Relaxed structures from a DFT study of a vacancy of Ge in Ge (Fd-3m)

They can include metastable forms and reference structures, such as a clean host or a free molecule. Learned potentials proposed many of the starting structures, and made any amorphous part.

A periodic cell (Ge255, charge -2), relaxed in r2SCAN:
255
Lattice="-11.352 11.352 11.352 11.352 -11.352 11.352 11.352 11.352 -11.352" pbc="T T T"
Ge 9.908 12.774 -9.898
Ge 8.515 8.512 -8.507
Ge 11.352 11.347 -8.512
Ge 8.469 14.173 -8.449
Ge 7.091 7.093 -7.09
Ge 9.934 9.936 -7.09
Ge 7.008 12.812 -6.966
Ge 5.691 8.529 -5.675
Ge 11.354 8.507 -5.68
Ge 8.497 11.336 -5.675
Ge 5.492 14.005 -5.32
Ge 7.1 4.257 -4.254
Ge 4.257 7.113 -4.257
Ge 9.941 7.085 -4.255
Ge 15.609 7.087 -4.257
Ge 12.77 9.927 -4.254
Ge 9.913 12.77 -4.257
Ge 7.082 15.595 -4.291
Ge 4.257 18.426 -4.257
Ge 7.081 9.945 -4.221
Ge 5.489 11.536 -3.193
Ge 8.521 2.836 -2.834
Ge 14.194 2.833 -2.83
Ge 19.858 2.833 -2.831
Ge 5.673 5.681 -2.845
Ge 11.361 5.666 -2.836
Ge 17.024 5.667 -2.831
Ge 8.518 8.508 -2.849
Ge 14.19 8.506 -2.834
Ge 11.345 11.354 -2.845
Ge 8.497 14.203 -2.837
Ge 5.691 17.01 -2.838
Ge 4.301 10.017 -1.548
Ge 7.008 12.726 -1.547
Ge 4.214 15.52 -1.549
Ge 1.41 1.418 -1.411
Ge 7.104 1.417 -1.411
Ge 12.778 1.416 -1.402
Ge 18.44 1.419 -1.402
Ge 15.61 4.249 -1.402
Ge 4.257 4.258 -1.423
Ge 9.943 4.251 -1.407
Ge 1.422 7.092 -1.424
Ge 7.097 7.099 -1.425
Ge 12.775 7.084 -1.407
Ge 9.927 9.929 -1.425
Ge 5.66 8.557 -0.064
Ge 2.849 11.36 -0.078
Ge 8.47 11.367 -0.064
Ge 5.666 14.178 -0.078
Ge 2.855 16.983 -0.065
Ge 8.53 0.002 0.018
Ge 14.197 0.006 0.03
Ge 19.855 0 0.024
Ge -0.016 2.834 0.018
Ge 5.674 2.838 -0.002
Ge 11.363 2.836 0.024
Ge 17.021 2.83 0.03
Ge 2.834 5.674 -0.002
Ge 8.512 5.676 -0.003
Ge 14.191 5.664 0.023
Ge 11.35 8.514 -0.002
Ge 0.002 19.863 -0.003
Ge 7.096 -1.419 1.422
Ge 4.257 1.418 1.419
Ge 1.418 4.255 1.422
Ge 7.094 4.257 1.416
Ge -1.419 7.094 1.419
Ge 4.262 7.118 1.384
Ge 9.933 7.093 1.419
Ge 1.436 9.949 1.377
Ge 7.087 9.939 1.384
Ge 4.257 12.77 1.369
Ge 9.909 12.765 1.385
Ge 1.427 15.6 1.384
Ge 7.078 15.591 1.378
Ge -1.419 18.446 1.419
Ge 4.253 18.421 1.385
Ge 12.778 -1.413 1.454
Ge 18.43 -1.403 1.461
Ge 9.957 1.413 1.453
Ge 15.609 1.418 1.469
Ge 12.788 4.239 1.46
Ge 18.439 4.248 1.454
Ge 15.613 7.07 1.453
Ge 8.516 -2.837 2.841
Ge 5.677 0 2.841
Ge 2.837 2.835 2.84
Ge 8.513 2.84 2.84
Ge -0.002 5.673 2.841
Ge 5.673 5.691 2.82
Ge 11.351 5.676 2.845
Ge -2.84 8.511 2.841
Ge 2.838 8.524 2.814
Ge 8.504 8.522 2.821
Ge 14.186 8.513 2.84
Ge 0.011 11.352 2.814
Ge 5.669 11.358 2.808
Ge 11.336 11.354 2.82
Ge -2.822 14.186 2.82
Ge 2.845 14.182 2.808
Ge 8.503 14.188 2.814
Ge 0.01 17.017 2.82
Ge 5.675 17.016 2.815
Ge 2.841 19.849 2.82
Ge 14.205 -2.795 2.903
Ge 11.396 0.015 2.902
Ge 17.017 0.009 2.917
Ge 14.2 2.827 2.915
Ge 17.011 5.632 2.902
Ge 4.256 -1.429 4.249
Ge 4.258 4.265 4.249
Ge 1.423 7.103 4.245
Ge 7.092 7.101 4.249
Ge -1.41 9.936 4.245
Ge 4.258 9.939 4.24
Ge 9.926 9.934 4.249
Ge -4.248 12.77 4.248
Ge 1.426 12.771 4.24
Ge 7.088 12.768 4.24
Ge -1.412 15.605 4.249
Ge 4.256 15.601 4.24
Ge 1.422 18.439 4.249
Ge 12.768 -4.254 4.263
Ge 9.939 -1.423 4.263
Ge 1.416 1.418 4.261
Ge 7.098 1.418 4.261
Ge -1.425 4.258 4.264
Ge 9.931 4.252 4.262
Ge -4.255 7.089 4.264
Ge 12.774 7.095 4.262
Ge 15.565 -1.334 4.386
Ge 12.859 1.374 4.386
Ge 15.653 4.169 4.385
Ge 14.193 -5.671 5.683
Ge 5.676 -2.846 5.672
Ge 11.347 -2.845 5.686
Ge 2.837 -0.007 5.674
Ge 8.521 0.002 5.683
Ge -0.007 2.834 5.683
Ge 5.677 2.843 5.674
Ge 11.368 2.851 5.675
Ge -2.833 5.68 5.687
Ge 2.838 5.682 5.672
Ge 8.511 5.681 5.671
Ge 14.175 5.658 5.675
Ge -5.679 8.506 5.683
Ge 0.008 8.521 5.673
Ge 5.672 8.521 5.669
Ge 11.346 8.515 5.672
Ge -2.831 11.351 5.672
Ge 2.842 11.355 5.668
Ge 8.506 11.354 5.669
Ge -5.67 14.189 5.674
Ge 0.008 14.185 5.669
Ge 5.672 14.185 5.668
Ge -2.832 17.024 5.671
Ge 2.842 17.019 5.669
Ge 14.377 0.182 6.033
Ge 9.925 -4.267 7.093
Ge 7.096 -1.425 7.092
Ge 12.785 -1.409 7.06
Ge 4.257 1.418 7.095
Ge 9.953 1.418 7.095
Ge 12.784 4.243 7.128
Ge 1.418 4.26 7.092
Ge 7.096 4.26 7.098
Ge -1.41 7.102 7.093
Ge 4.257 7.101 7.095
Ge 9.924 7.102 7.097
Ge -4.253 9.931 7.092
Ge 1.426 9.939 7.094
Ge 7.087 9.939 7.096
Ge 12.766 9.931 7.098
Ge -7.095 12.77 7.095
Ge -1.412 12.77 7.095
Ge 4.257 12.77 7.095
Ge 9.926 12.77 7.095
Ge 1.426 15.6 7.096
Ge 7.088 15.6 7.094
Ge 14.372 2.652 8.157
Ge 14.184 -8.515 8.516
Ge 11.346 -5.681 8.518
Ge 8.511 -2.846 8.518
Ge 14.175 -2.824 8.514
Ge 5.677 -0.007 8.516
Ge 11.368 -0.017 8.513
Ge 2.837 2.843 8.516
Ge 8.521 2.834 8.507
Ge 0.003 5.681 8.518
Ge 5.675 5.682 8.518
Ge 11.347 5.679 8.503
Ge -2.832 8.515 8.518
Ge 2.842 8.521 8.521
Ge 8.505 8.521 8.516
Ge 14.193 8.506 8.507
Ge -5.67 11.35 8.516
Ge 0.008 11.354 8.521
Ge 5.672 11.355 8.522
Ge 11.345 11.351 8.518
Ge 12.858 1.459 9.804
Ge 9.926 -7.099 9.941
Ge 7.092 -4.265 9.941
Ge 4.258 -1.429 9.941
Ge 9.931 -1.417 9.928
Ge 1.416 1.417 9.929
Ge 7.098 1.418 9.929
Ge -1.417 4.252 9.928
Ge 4.256 4.265 9.941
Ge 9.939 4.258 9.926
Ge -4.261 7.095 9.928
Ge 1.422 7.101 9.941
Ge 7.091 7.103 9.945
Ge 12.769 7.088 9.926
Ge -7.095 9.929 9.929
Ge -1.412 9.934 9.941
Ge 4.256 9.939 9.95
Ge 9.923 9.936 9.945
Ge 11.351 -2.84 11.345
Ge 2.837 0 11.35
Ge 5.677 2.835 11.349
Ge 11.396 2.82 11.287
Ge -2.837 5.676 11.345
Ge 8.516 5.673 11.349
Ge -8.513 11.35 11.35
Ge 8.504 -5.687 11.37
Ge 5.673 -2.855 11.37
Ge 8.513 -0.005 11.35
Ge 0 2.84 11.35
Ge 2.841 5.691 11.37
Ge -5.672 8.513 11.35
Ge 0.009 8.522 11.369
Ge 5.675 8.524 11.376
Ge 9.958 1.422 12.736
Ge 1.418 -1.42 12.769
Ge 7.094 -1.421 12.774
Ge 4.257 1.418 12.771
Ge 1.42 4.256 12.773
Ge 7.096 4.255 12.768
Ge -1.42 7.093 12.771
Ge 4.252 7.118 12.806
Ge -9.932 9.931 12.769
Ge 5.674 -0.002 14.192
Ge 2.839 2.838 14.192
Ge 0.001 5.676 14.192
Ge 5.68 5.674 14.192
Ge 4.257 -1.423 15.613
Ge 1.41 1.417 15.601
Ge -1.429 4.251 15.597
Ge 4.257 4.258 15.613
Ge -4.261 7.085 15.597
Ge 2.832 -0.002 17.026
Ge -0.007 2.836 17.024
Ge -2.847 5.666 17.026
Ge 1.414 4.256 18.444

A periodic cell (Ge255, charge -1, net moment 3 μB), relaxed in r2SCAN:
255
Lattice="-11.352 11.352 11.352 11.352 -11.352 11.352 11.352 11.352 -11.352" pbc="T T T"
Ge 9.918 12.772 -9.919
Ge 8.512 8.515 -8.512
Ge 11.347 11.35 -8.512
Ge 8.486 14.182 -8.487
Ge 7.09 7.103 -7.09
Ge 9.925 9.938 -7.09
Ge 7.036 12.797 -7.036
Ge 8.511 5.68 -5.677
Ge 5.677 8.539 -5.677
Ge 11.347 8.516 -5.678
Ge 8.488 11.35 -5.677
Ge 5.488 14.004 -5.489
Ge 7.092 4.261 -4.255
Ge 12.766 4.26 -4.258
Ge 4.257 7.117 -4.256
Ge 9.918 7.109 -4.256
Ge 12.766 9.934 -4.256
Ge 9.911 12.771 -4.257
Ge 7.036 15.551 -4.282
Ge 4.256 18.426 -4.257
Ge 7.036 9.992 -4.23
Ge 5.488 11.541 -3.025
Ge 3.023 14.004 -3.024
Ge 2.835 2.84 -2.836
Ge 8.512 2.839 -2.838
Ge 14.186 2.84 -2.835
Ge 19.864 2.837 -2.836
Ge 5.67 5.685 -2.842
Ge 11.344 5.683 -2.838
Ge 2.836 8.539 -2.835
Ge 8.487 8.541 -2.846
Ge 11.342 11.357 -2.843
Ge 8.489 14.192 -2.836
Ge 5.676 17.003 -2.836
Ge 2.841 19.856 -2.843
Ge 4.282 9.992 -1.477
Ge 7.036 12.745 -1.477
Ge 1.477 12.796 -1.477
Ge 4.231 15.551 -1.477
Ge 1.415 1.418 -1.415
Ge 7.097 1.419 -1.415
Ge 12.771 1.418 -1.414
Ge 18.444 1.42 -1.414
Ge 4.257 4.261 -1.42
Ge 9.931 4.259 -1.418
Ge 15.609 4.256 -1.415
Ge 1.423 7.103 -1.422
Ge 7.09 7.106 -1.423
Ge 12.769 7.096 -1.418
Ge 9.921 9.938 -1.423
Ge 1.422 18.436 -1.423
Ge 2.837 -0.001 0
Ge 8.52 0 0.008
Ge 14.194 0.005 0.01
Ge 19.863 -0.002 0.005
Ge -0.008 2.838 0.008
Ge 5.674 2.839 0
Ge 11.353 2.84 0.005
Ge 17.022 2.833 0.01
Ge 2.835 5.68 -0.001
Ge 8.51 5.681 -0.002
Ge 14.188 5.675 0.004
Ge 0 8.515 0
Ge 5.667 8.54 -0.026
Ge 11.346 8.517 -0.004
Ge 2.835 11.35 -0.024
Ge 8.486 11.36 -0.026
Ge 0.025 14.181 -0.027
Ge 5.677 14.192 -0.024
Ge 2.844 17.001 -0.027
Ge 0.002 19.861 -0.003
Ge 7.096 -1.42 1.42
Ge 12.774 -1.415 1.431
Ge 18.441 -1.414 1.427
Ge 4.256 1.419 1.42
Ge 9.945 1.419 1.434
Ge 15.608 1.419 1.44
Ge 1.416 4.258 1.421
Ge 7.095 4.259 1.418
Ge 12.775 4.253 1.427
Ge 18.442 4.252 1.43
Ge -1.42 7.094 1.421
Ge 4.256 7.109 1.406
Ge 9.931 7.096 1.418
Ge 15.608 7.082 1.433
Ge 1.423 9.937 1.412
Ge 7.089 9.937 1.409
Ge 12.768 9.932 1.418
Ge -1.407 12.772 1.406
Ge 4.256 12.771 1.398
Ge 9.918 12.77 1.405
Ge 1.422 15.604 1.408
Ge 7.089 15.604 1.411
Ge -1.419 18.446 1.418
Ge 4.255 18.433 1.405
Ge 1.417 21.283 1.418
Ge 8.518 -2.835 2.842
Ge 5.677 0 2.839
Ge 2.836 2.837 2.839
Ge 8.517 2.841 2.84
Ge -0.006 5.672 2.842
Ge 5.675 5.683 2.831
Ge 11.352 5.675 2.839
Ge -2.842 8.509 2.841
Ge 2.835 8.515 2.835
Ge 8.509 8.517 2.833
Ge 14.187 8.51 2.84
Ge 0.001 11.35 2.834
Ge 5.67 11.357 2.83
Ge 11.343 11.352 2.831
Ge -2.833 14.189 2.831
Ge 2.841 14.185 2.829
Ge 0.002 17.025 2.833
Ge 2.837 19.859 2.831
Ge 14.197 -2.811 2.866
Ge 11.378 0.008 2.865
Ge 17.029 -0.002 2.863
Ge 14.187 2.84 2.863
Ge 17.019 5.65 2.864
Ge 7.096 -4.257 4.256
Ge 12.775 -4.246 4.263
Ge 4.257 -1.423 4.254
Ge 9.943 -1.414 4.262
Ge 15.582 -1.36 4.316
Ge 1.414 1.42 4.259
Ge 7.098 1.418 4.259
Ge 12.829 1.393 4.316
Ge 15.634 4.199 4.315
Ge -1.431 4.253 4.262
Ge 4.256 4.26 4.254
Ge 9.94 4.253 4.262
Ge -4.263 7.084 4.262
Ge 1.416 7.094 4.257
Ge 7.094 7.096 4.256
Ge 12.774 7.087 4.261
Ge -1.421 9.931 4.256
Ge 4.257 9.934 4.254
Ge 9.93 9.932 4.255
Ge -4.255 12.77 4.254
Ge 1.419 12.772 4.254
Ge 7.093 12.77 4.253
Ge -1.42 15.61 4.255
Ge 4.255 15.607 4.253
Ge 1.417 18.446 4.255
Ge 8.52 -5.669 5.677
Ge 14.194 -5.666 5.682
Ge 5.677 -2.838 5.676
Ge 11.378 -2.811 5.685
Ge 2.835 -0.002 5.675
Ge 8.523 0.005 5.681
Ge -0.01 2.833 5.681
Ge 5.677 2.839 5.675
Ge 11.376 2.84 5.674
Ge -2.866 5.65 5.684
Ge 2.835 5.675 5.677
Ge 8.517 5.674 5.674
Ge 14.187 5.652 5.674
Ge -5.683 8.505 5.681
Ge -0.009 8.506 5.677
Ge 5.674 8.514 5.676
Ge 11.352 8.51 5.674
Ge -2.84 11.35 5.677
Ge 2.835 11.35 5.674
Ge 8.512 11.352 5.675
Ge -5.676 14.192 5.675
Ge -0.001 14.19 5.675
Ge 5.676 14.191 5.674
Ge 2.837 17.027 5.674
Ge 14.377 0.187 5.864
Ge 7.097 -7.092 7.096
Ge 12.771 -7.091 7.095
Ge 4.256 -4.257 7.094
Ge 9.946 -4.243 7.096
Ge 7.098 -1.418 7.094
Ge 12.829 -1.361 7.07
Ge 4.256 1.419 7.095
Ge 9.954 1.419 7.095
Ge 12.828 4.199 7.12
Ge 1.414 4.255 7.095
Ge 7.098 4.256 7.097
Ge -1.435 7.081 7.095
Ge 4.255 7.095 7.096
Ge 9.945 7.082 7.096
Ge -4.26 9.929 7.094
Ge 1.414 9.93 7.096
Ge 7.097 9.93 7.095
Ge 12.771 9.929 7.096
Ge -7.097 12.771 7.095
Ge -1.42 12.771 7.095
Ge 4.255 12.771 7.096
Ge 5.675 -5.676 8.515
Ge 11.353 -5.672 8.517
Ge 2.837 -2.838 8.513
Ge 8.517 -2.836 8.516
Ge 5.678 -0.002 8.516
Ge 11.376 -0.002 8.516
Ge 2.835 2.84 8.516
Ge 8.523 2.833 8.51
Ge 11.377 5.649 8.506
Ge -0.005 5.674 8.516
Ge 5.676 5.675 8.514
Ge -2.842 8.51 8.516
Ge 2.837 8.515 8.516
Ge 8.52 8.507 8.514
Ge -5.676 11.35 8.516
Ge -0.001 11.352 8.516
Ge 5.676 11.35 8.517
Ge 11.351 11.351 8.514
Ge 9.931 -7.094 9.935
Ge 7.096 -4.258 9.935
Ge 4.256 -1.422 9.936
Ge 9.94 -1.414 9.929
Ge 1.414 1.418 9.932
Ge 7.098 1.42 9.932
Ge -1.428 4.253 9.929
Ge 4.256 4.261 9.937
Ge 9.943 4.253 9.929
Ge -4.263 7.087 9.929
Ge 1.416 7.096 9.936
Ge 7.095 7.094 9.934
Ge -7.098 9.928 9.932
Ge -1.42 9.932 9.935
Ge 4.255 9.934 9.938
Ge 9.932 9.931 9.934
Ge 8.517 5.673 11.349
Ge 8.51 -5.679 11.358
Ge 5.675 -2.845 11.359
Ge 2.836 0.001 11.351
Ge 8.517 -0.002 11.351
Ge -0.005 2.84 11.351
Ge 5.676 2.838 11.352
Ge -2.84 5.676 11.352
Ge 2.837 5.683 11.36
Ge -5.675 8.51 11.351
Ge 0.002 8.517 11.358
Ge 5.677 8.515 11.357
Ge 7.095 -1.421 12.772
Ge 4.256 1.419 12.771
Ge 1.416 4.259 12.773
Ge 7.095 4.258 12.771
Ge -1.419 7.096 12.773
Ge 4.255 7.109 12.786
Ge 5.674 -0.001 14.191
Ge -2.841 2.84 14.186
Ge 2.837 2.84 14.191
Ge -5.675 5.674 14.185
Ge 0.002 5.681 14.194
Ge 5.677 5.681 14.192
Ge 4.256 -1.423 15.61
Ge 1.414 1.42 15.606
Ge -1.419 4.259 15.608
Ge 4.255 4.262 15.611
Ge 2.835 -0.002 17.026
Ge -0.001 2.84 17.029
Ge -1.42 1.419 18.447

A periodic cell (Ge255, charge -2, net moment 2 μB), relaxed in r2SCAN:
255
Lattice="-11.352 11.352 11.352 11.352 -11.352 11.352 11.352 11.352 -11.352" pbc="T T T"
Ge 12.763 9.937 -9.927
Ge 9.899 12.776 -9.899
Ge 8.509 8.512 -8.51
Ge 11.337 11.351 -8.505
Ge 8.453 14.173 -8.454
Ge 12.765 7.097 -7.097
Ge 9.909 9.944 -7.082
Ge 6.977 12.816 -6.977
Ge 5.685 8.517 -5.686
Ge 11.339 8.516 -5.677
Ge 8.462 11.349 -5.666
Ge 5.403 14.046 -5.404
Ge 7.096 4.256 -4.255
Ge 12.772 4.256 -4.256
Ge 18.444 4.256 -4.257
Ge 4.256 7.108 -4.257
Ge 9.923 7.097 -4.254
Ge 12.76 9.933 -4.254
Ge 9.895 12.771 -4.257
Ge 7.03 15.577 -4.294
Ge 4.256 18.434 -4.257
Ge 7.029 9.965 -4.22
Ge 5.403 11.496 -3.109
Ge 3.109 14.046 -3.109
Ge 8.488 8.524 -2.851
Ge 2.832 2.837 -2.833
Ge 8.517 2.837 -2.835
Ge 14.192 2.839 -2.833
Ge 19.858 2.834 -2.833
Ge 5.671 5.678 -2.842
Ge 11.349 5.676 -2.838
Ge 2.827 8.517 -2.827
Ge 14.185 8.514 -2.838
Ge 11.331 11.356 -2.845
Ge 8.462 14.193 -2.847
Ge 4.293 9.964 -1.483
Ge 6.977 12.726 -1.536
Ge 1.536 12.815 -1.536
Ge 4.219 15.577 -1.483
Ge 1.408 1.42 -1.408
Ge 7.105 1.418 -1.408
Ge 12.778 1.418 -1.408
Ge 18.439 1.419 -1.407
Ge 4.258 4.256 -1.417
Ge 9.938 4.253 -1.412
Ge 15.61 4.256 -1.409
Ge 1.42 7.086 -1.42
Ge 7.093 7.095 -1.42
Ge 12.768 7.093 -1.414
Ge 9.91 9.934 -1.427
Ge 1.419 18.447 -1.42
Ge 2.846 11.349 -0.051
Ge 8.453 11.369 -0.06
Ge 0.059 14.173 -0.06
Ge 5.666 14.193 -0.051
Ge 2.835 0.001 0.005
Ge 8.533 0.004 0.02
Ge 14.197 0.004 0.02
Ge 19.856 -0.001 0.015
Ge -0.02 2.834 0.02
Ge 5.678 2.837 0.005
Ge 11.36 2.839 0.015
Ge 17.02 2.833 0.02
Ge 2.833 5.67 0.005
Ge 8.512 5.675 0
Ge 14.187 5.674 0.012
Ge 0.003 8.512 -0.003
Ge 5.662 8.524 -0.025
Ge 11.34 8.52 -0.006
Ge 2.851 17.018 -0.025
Ge 0 19.867 0
Ge 7.1 -1.415 1.427
Ge 12.779 -1.417 1.441
Ge 18.433 -1.408 1.443
Ge 4.256 1.419 1.425
Ge 12.783 4.246 1.443
Ge 1.413 4.253 1.427
Ge 7.101 4.253 1.425
Ge 18.438 4.255 1.441
Ge -1.419 7.096 1.419
Ge 4.259 7.097 1.41
Ge 9.932 7.094 1.42
Ge 1.431 9.943 1.396
Ge 7.086 9.934 1.397
Ge 12.765 9.937 1.412
Ge -1.386 12.776 1.386
Ge 4.256 12.771 1.383
Ge 9.899 12.765 1.386
Ge 1.427 15.607 1.397
Ge 7.081 15.598 1.396
Ge -1.42 18.448 1.42
Ge 4.253 18.445 1.41
Ge 9.966 1.414 1.453
Ge 15.608 1.419 1.456
Ge 2.837 -2.838 2.836
Ge 8.524 -2.832 2.845
Ge 5.68 0.004 2.846
Ge 2.832 2.834 2.846
Ge 8.528 2.839 2.847
Ge -0.012 5.67 2.845
Ge 5.675 5.676 2.836
Ge 11.355 5.678 2.842
Ge -2.84 8.515 2.839
Ge 2.835 8.516 2.827
Ge 8.507 8.52 2.828
Ge 0.008 11.351 2.824
Ge 5.668 11.356 2.818
Ge 11.332 11.356 2.819
Ge -2.819 14.186 2.819
Ge 2.845 14.185 2.818
Ge 8.504 14.191 2.824
Ge 0.006 17.022 2.828
Ge 14.203 -2.828 2.863
Ge 11.411 0.017 2.898
Ge 17.018 -0.003 2.89
Ge 14.198 2.841 2.89
Ge 17.014 5.666 2.863
Ge 4.259 9.933 4.247
Ge -4.247 12.772 4.247
Ge 1.426 12.771 4.246
Ge 7.087 12.77 4.246
Ge 4.254 15.608 4.247
Ge 12.771 -4.257 4.259
Ge 4.256 -1.418 4.259
Ge 9.954 -1.417 4.266
Ge 15.571 -1.387 4.322
Ge 1.407 1.419 4.265
Ge 7.105 1.418 4.265
Ge 9.956 4.246 4.27
Ge 15.645 4.225 4.322
Ge -1.442 4.255 4.266
Ge 4.257 4.256 4.259
Ge -4.259 7.095 4.258
Ge 1.416 7.097 4.253
Ge 7.099 7.093 4.255
Ge 12.772 7.104 4.259
Ge -1.414 9.937 4.25
Ge 9.925 9.937 4.252
Ge -1.412 15.605 4.252
Ge -4.259 18.438 4.259
Ge 12.888 1.374 4.375
Ge 8.515 -5.676 5.676
Ge 14.193 -5.674 5.681
Ge 5.679 -2.838 5.676
Ge 11.376 -2.828 5.69
Ge 2.832 -0.001 5.679
Ge 8.533 0.004 5.684
Ge -0.021 2.833 5.684
Ge 5.68 2.839 5.679
Ge 11.403 2.841 5.685
Ge -2.864 5.666 5.69
Ge 2.833 5.676 5.676
Ge 8.525 5.674 5.675
Ge 14.179 5.673 5.666
Ge -5.681 8.512 5.681
Ge -0.003 8.514 5.676
Ge 5.675 8.514 5.673
Ge 11.346 8.52 5.672
Ge -2.835 11.353 5.674
Ge 2.84 11.351 5.671
Ge 8.506 11.356 5.672
Ge -5.672 14.189 5.672
Ge 0.007 14.186 5.672
Ge 5.673 14.191 5.671
Ge -2.834 17.022 5.672
Ge 2.837 17.028 5.673
Ge 14.461 0.144 5.948
Ge 4.256 -4.257 7.095
Ge 9.942 -4.255 7.093
Ge 7.104 -1.418 7.093
Ge 12.835 -1.388 7.058
Ge 4.256 1.419 7.095
Ge 9.969 1.419 7.095
Ge 12.835 4.226 7.132
Ge 1.408 4.256 7.093
Ge 7.104 4.256 7.098
Ge -1.429 7.093 7.093
Ge 4.256 7.095 7.095
Ge 9.942 7.093 7.098
Ge -4.256 9.934 7.094
Ge 1.42 9.934 7.095
Ge 7.092 9.934 7.096
Ge -7.096 12.771 7.095
Ge -1.414 12.771 7.095
Ge 4.256 12.771 7.095
Ge 9.927 12.771 7.095
Ge 5.675 -5.676 8.518
Ge 11.346 -5.682 8.519
Ge 8.525 -2.836 8.516
Ge 5.68 -0.001 8.512
Ge 11.403 -0.003 8.505
Ge 2.832 2.839 8.512
Ge 8.533 2.833 8.507
Ge -5.666 5.673 8.524
Ge -0.012 5.674 8.516
Ge 5.679 5.676 8.514
Ge 11.376 5.666 8.501
Ge -8.511 8.512 8.51
Ge -2.834 8.52 8.519
Ge 2.837 8.514 8.518
Ge 8.515 8.514 8.514
Ge -5.672 11.353 8.519
Ge 0.007 11.356 8.519
Ge 5.673 11.351 8.519
Ge 11.347 11.353 8.517
Ge 9.925 -7.099 9.939
Ge 7.099 -4.255 9.935
Ge 4.257 -1.418 9.932
Ge 9.956 -1.408 9.92
Ge 1.407 1.418 9.926
Ge 7.105 1.419 9.926
Ge -1.443 4.246 9.92
Ge 4.256 4.256 9.932
Ge 9.954 4.255 9.925
Ge -4.259 7.104 9.932
Ge 1.414 7.093 9.935
Ge 7.096 7.097 9.938
Ge -7.097 9.934 9.935
Ge -1.412 9.937 9.939
Ge 4.254 9.933 9.943
Ge 9.927 9.937 9.94
Ge 2.832 0.004 11.345
Ge 8.528 -0.001 11.343
Ge -0.015 2.839 11.343
Ge 5.68 2.834 11.345
Ge -2.843 5.678 11.349
Ge 8.524 5.67 11.346
Ge 8.507 -5.682 11.363
Ge 5.675 -2.838 11.354
Ge 2.837 5.676 11.354
Ge -5.672 8.52 11.357
Ge 0.006 8.52 11.363
Ge 5.677 8.516 11.364
Ge 4.259 -4.259 12.781
Ge 7.101 -1.415 12.766
Ge 4.256 1.419 12.766
Ge 1.411 4.253 12.766
Ge 7.1 4.253 12.764
Ge -1.42 7.094 12.771
Ge 4.253 7.097 12.781
Ge 2.833 -2.832 14.186
Ge 5.678 0.001 14.186
Ge 2.835 2.837 14.186
Ge -5.675 5.674 14.179
Ge 0 5.675 14.191
Ge 5.68 5.67 14.186
Ge 4.258 -1.418 15.608
Ge 1.408 1.418 15.599
Ge -1.425 4.253 15.602
Ge 4.255 4.256 15.608
Ge -4.256 7.093 15.605
Ge 2.832 0.001 17.024
Ge -0.005 2.837 17.026
Ge 1.417 -1.418 18.449
Ge 1.417 4.256 18.446
